Relaxed crystal structures

Ag5Hg4P8Cl5 (C2/m), relaxed in r2SCAN+rVV10:
{"group": "C2/m", "cell": {"a": 14.435, "b": 10.929, "c": 6.271, "beta": 104.08}, "sites": [["Ag", "2a", 0, 0, 0], ["Ag", "4g", 0, 0.3574, 0], ["Ag", "4i", 0.2956, 0, 0.0555], ["Hg", "8j", 0.155, 0.1719, 0.5335], ["P", "4i", 0.2603, 0, 0.6601], ["P", "4i", 0.3581, 0, 0.445], ["P", "8j", 0.0524, 0.3471, 0.3997], ["Cl", "2c", 0, 0, 0.5], ["Cl", "8j", 0.1404, 0.1661, 0.0237]]}

CaCdPCl (P-3m1), relaxed in r2SCAN+rVV10:
{"group": "P-3m1", "cell": {"a": 4.224, "c": 12.603}, "sites": [["Cd", "2d", "1/3", "2/3", 0.0761], ["P", "2d", "1/3", "2/3", 0.8542], ["Ca", "2c", 0, 0, 0.2821], ["Cl", "2d", "1/3", "2/3", 0.3863]]}

Ca2AgPCl2 (P63/mmc), relaxed in r2SCAN+rVV10:
{"group": "P6_3/mmc", "cell": {"a": 4.236, "c": 18.926}, "sites": [["Ag", "2c", "1/3", "2/3", 0.25], ["P", "2d", "1/3", "2/3", 0.75], ["Ca", "4e", 0, 0, 0.1459], ["Cl", "4f", "1/3", "2/3", 0.0754]]}

Ca2AgPI2 (P63/mmc), relaxed in r2SCAN+rVV10:
{"group": "P6_3/mmc", "cell": {"a": 4.342, "c": 21.885}, "sites": [["Ag", "2c", "1/3", "2/3", 0.25], ["P", "2d", "1/3", "2/3", 0.75], ["Ca", "4e", 0, 0, 0.1622], ["I", "4f", "1/3", "2/3", 0.0784]]}

Ca2CuPBr2 (P63/mmc), relaxed in r2SCAN+rVV10:
{"group": "P6_3/mmc", "cell": {"a": 4.057, "c": 20.66}, "sites": [["Cu", "2c", "1/3", "2/3", 0.25], ["P", "2d", "1/3", "2/3", 0.75], ["Ca", "4e", 0, 0, 0.1555], ["Br", "4f", "1/3", "2/3", 0.0761]]}

Sr2AgPI2 (P63/mmc), relaxed in r2SCAN+rVV10:
{"group": "P6_3/mmc", "cell": {"a": 4.473, "c": 22.76}, "sites": [["Ag", "2c", "1/3", "2/3", 0.25], ["P", "2d", "1/3", "2/3", 0.75], ["Sr", "4e", 0, 0, 0.16], ["I", "4f", "1/3", "2/3", 0.0745]]}

Ca2AuPBr2 (P63/mmc), relaxed in r2SCAN:
{"group": "P6_3/mmc", "cell": {"a": 4.248, "c": 21.137}, "sites": [["Au", "2c", "1/3", "2/3", 0.25], ["P", "2d", "1/3", "2/3", 0.75], ["Ca", "4e", 0, 0, 0.1554], ["Br", "4f", "1/3", "2/3", 0.0804]]}

Sr2AgPI2 (P-3m1), relaxed in r2SCAN+rVV10:
{"group": "P-3m1", "cell": {"a": 4.476, "c": 22.747}, "sites": [["Sr", "1a", 0, 0, 0], ["Sr", "1b", 0, 0, 0.5], ["Sr", "2c", 0, 0, 0.1793], ["Ag", "2d", "1/3", "2/3", 0.0894], ["P", "2d", "1/3", "2/3", 0.9106], ["I", "2d", "1/3", "2/3", 0.2649], ["I", "2d", "1/3", "2/3", 0.5856]]}

Ba2AgPI2 (P63/mmc), relaxed in r2SCAN+rVV10:
{"group": "P6_3/mmc", "cell": {"a": 4.625, "c": 23.661}, "sites": [["Ag", "2c", "1/3", "2/3", 0.25], ["P", "2d", "1/3", "2/3", 0.75], ["Ba", "4e", 0, 0, 0.1579], ["I", "4f", "1/3", "2/3", 0.0704]]}

BaI2 (P-3m1), no spin, relaxed in r2SCAN+rVV10:
{"group": "P-3m1", "cell": {"a": 5.108, "c": 6.793}, "sites": [["Ba", "1a", 0, 0, 0], ["I", "2d", "1/3", "2/3", 0.2632]]}

CaCdPI (P63mc), relaxed in r2SCAN:
{"group": "P6_3mc", "cell": {"a": 4.264, "c": 14.904}, "sites": [["Cd", "2a", 0, 0, 0], ["I", "2a", 0, 0, 0.202], ["Ca", "2b", "1/3", "2/3", 0.3384], ["P", "2b", "1/3", "2/3", 0.9432]]}

Sr2AgPI2 (P63/mmc), relaxed in r2SCAN:
{"group": "P6_3/mmc", "cell": {"a": 4.501, "c": 23.426}, "sites": [["Ag", "2c", "1/3", "2/3", 0.25], ["P", "2d", "1/3", "2/3", 0.75], ["Sr", "4e", 0, 0, 0.162], ["I", "4f", "1/3", "2/3", 0.0788]]}

Sr2AgPBr2 (P63/mmc), relaxed in r2SCAN:
{"group": "P6_3/mmc", "cell": {"a": 4.444, "c": 21.547}, "sites": [["Ag", "2c", "1/3", "2/3", 0.25], ["P", "2d", "1/3", "2/3", 0.75], ["Sr", "4e", 0, 0, 0.1534], ["Br", "4f", "1/3", "2/3", 0.0776]]}

Sr2AgPBr2 (R-3m), relaxed in r2SCAN+rVV10:
{"group": "R-3m", "cell": {"a": 4.434, "c": 61.894}, "sites": [["Sr", "3a", 0, 0, 0], ["Sr", "3b", 0, 0, 0.5], ["Sr", "6c", 0, 0, 0.0665], ["Ag", "6c", 0, 0, 0.3664], ["P", "6c", 0, 0, 0.6998], ["Br", "6c", 0, 0, 0.4259], ["Br", "6c", 0, 0, 0.1406]]}

Ca2CuPI2 (P63/mmc), relaxed in r2SCAN+rVV10:
{"group": "P6_3/mmc", "cell": {"a": 4.138, "c": 22.317}, "sites": [["Cu", "2c", "1/3", "2/3", 0.25], ["P", "2d", "1/3", "2/3", 0.75], ["Ca", "4e", 0, 0, 0.1639], ["I", "4f", "1/3", "2/3", 0.0778]]}
